Relaxed crystal structures

KNa2CuO2 (I4/mmm), relaxed in r2SCAN:
{"group": "I4/mmm", "cell": {"a": 4.611, "c": 9.142}, "sites": [["Cu", "2a", 0, 0, 0], ["K", "2b", 0, 0, 0.5], ["Na", "4d", 0, 0.5, 0.25], ["O", "4e", 0, 0, 0.1945]]}

KNa2NiO2 (I4/mmm), relaxed in r2SCAN:
{"group": "I4/mmm", "cell": {"a": 4.621, "c": 9.084}, "sites": [["Ni", "2a", 0, 0, 0], ["K", "2b", 0, 0, 0.5], ["Na", "4d", 0, 0.5, 0.25], ["O", "4e", 0, 0, 0.1931]]}
